Relaxed structures: Ni(111) on Ta2O5(100) (B-type pentoxide structure)

The metal film is strained to fit the substrate, and the learned potential PET-MAD placed it. DFT then relaxed the substrate's upper half and the film's two nearest planes, with the rest of the film rigid.

The substrate's slab alone (60 O and 24 Ta atoms), relaxed in r2SCAN+rVV10:
84
Lattice="4.8457 5.5122 0 -9.6915 5.5122 0 0 0 30.0908" pbc="T T F"
O 0.147 0.429 5.5
O -4.989 3.185 5.5
O -0.143 3.185 5.5
O -4.699 5.942 5.5
O 0.146 5.942 5.5
O -4.989 8.697 5.5
Ta -1.078 1.677 6.302
O -2.555 2.927 6.341
O 2.29 2.927 6.341
Ta -3.766 4.433 6.303
Ta 1.08 4.433 6.303
O -7.133 5.682 6.339
O -2.287 5.682 6.339
O 2.559 5.682 6.339
Ta -5.924 7.189 6.302
Ta -1.078 7.189 6.302
O -2.555 8.439 6.341
Ta -3.766 9.945 6.303
O -0.487 1.773 8.095
O -4.359 4.529 8.094
O 0.487 4.529 8.094
O -5.333 7.285 8.095
O -0.487 7.285 8.095
O -4.359 10.042 8.094
O -2.145 3.645 9.439
O 2.701 3.645 9.439
O -7.547 6.401 9.439
O -2.701 6.401 9.439
O 2.145 6.401 9.439
O -2.145 9.157 9.439
Ta -1.196 2.117 9.828
Ta -8.495 4.873 9.827
Ta -3.649 4.873 9.827
Ta 1.196 4.873 9.827
Ta -6.042 7.629 9.828
Ta -1.196 7.629 9.828
O -0.35 0.32 10.637
O -4.495 3.076 10.637
O 0.35 3.076 10.637
O -5.196 5.832 10.637
O -0.35 5.832 10.637
O -4.496 8.588 10.637
O -2.073 2.011 11.747
O -7.619 4.767 11.747
O -2.773 4.767 11.747
O 2.073 4.767 11.747
O -6.918 7.523 11.747
O -2.073 7.523 11.747
Ta -3.619 2.971 12.556
Ta 1.227 2.971 12.556
Ta -6.073 5.727 12.556
Ta -1.227 5.727 12.556
Ta 3.619 5.727 12.556
Ta -3.619 8.483 12.556
O 0.277 1.443 12.945
O -5.123 4.199 12.945
O -0.277 4.199 12.945
O -4.568 6.955 12.945
O 0.277 6.955 12.945
O -5.123 9.711 12.945
O -2.909 3.311 14.289
O 1.937 3.311 14.289
O -6.782 6.067 14.289
O -1.936 6.067 14.289
O 2.909 6.067 14.289
O -2.909 8.824 14.289
O -0.132 2.155 16.042
O -4.711 4.912 16.042
O 0.135 4.912 16.042
O -4.978 7.668 16.042
O -0.132 7.668 16.042
O -4.711 10.424 16.042
Ta -3.5 3.406 16.079
Ta 1.345 3.406 16.079
Ta -6.19 6.162 16.079
Ta -1.344 6.162 16.079
Ta 3.502 6.162 16.079
Ta -3.5 8.918 16.079
O -2.566 1.897 16.882
O -7.122 4.653 16.882
O -2.276 4.653 16.882
O 2.569 4.653 16.882
O -7.412 7.409 16.882
O -2.566 7.409 16.882

The strained film alone (60 Ni atoms), relaxed in r2SCAN+rVV10:
60
Lattice="4.8457 5.5122 0 -9.6915 5.5122 0 0 0 30.0908" pbc="T T F"
Ni 0.879 2.048 19.227
Ni -1.705 2.415 19.227
Ni -4.29 2.783 19.227
Ni 2.494 3.885 19.227
Ni -0.09 4.253 19.227
Ni -2.675 4.62 19.227
Ni -5.259 4.988 19.227
Ni -7.843 5.355 19.227
Ni 4.109 5.723 19.227
Ni 1.525 6.09 19.227
Ni -1.059 6.458 19.227
Ni -3.644 6.825 19.227
Ni -6.228 7.193 19.227
Ni -2.029 8.663 19.227
Ni -4.613 9.03 19.227
Ni -0.502 1.626 21.187
Ni -3.086 1.993 21.187
Ni 1.113 3.463 21.187
Ni -1.471 3.83 21.187
Ni -4.055 4.198 21.187
Ni -6.64 4.565 21.187
Ni 2.729 5.3 21.187
Ni 0.144 5.668 21.187
Ni -2.44 6.035 21.187
Ni -5.025 6.403 21.187
Ni -7.609 6.77 21.187
Ni -0.825 7.873 21.187
Ni -3.409 8.24 21.187
Ni -5.994 8.608 21.187
Ni -4.379 10.445 21.187
Ni 0.696 0.837 23.153
Ni -1.888 1.205 23.153
Ni 2.312 2.675 23.153
Ni -0.273 3.042 23.153
Ni -2.857 3.41 23.153
Ni -5.442 3.777 23.153
Ni 3.927 4.512 23.153
Ni 1.342 4.88 23.153
Ni -1.242 5.247 23.153
Ni -3.826 5.615 23.153
Ni -6.411 5.982 23.153
Ni 0.373 7.085 23.153
Ni -2.211 7.452 23.153
Ni -4.795 7.82 23.153
Ni -3.18 9.657 23.153
Ni 0.912 2.185 25.154
Ni -1.673 2.552 25.154
Ni -4.257 2.92 25.154
Ni 2.527 4.022 25.154
Ni -0.057 4.39 25.154
Ni -2.642 4.757 25.154
Ni -5.226 5.125 25.154
Ni -7.811 5.492 25.154
Ni 4.142 5.86 25.154
Ni 1.558 6.227 25.154
Ni -1.027 6.595 25.154
Ni -3.611 6.962 25.154
Ni -6.195 7.33 25.154
Ni -1.996 8.8 25.154
Ni -4.58 9.167 25.154
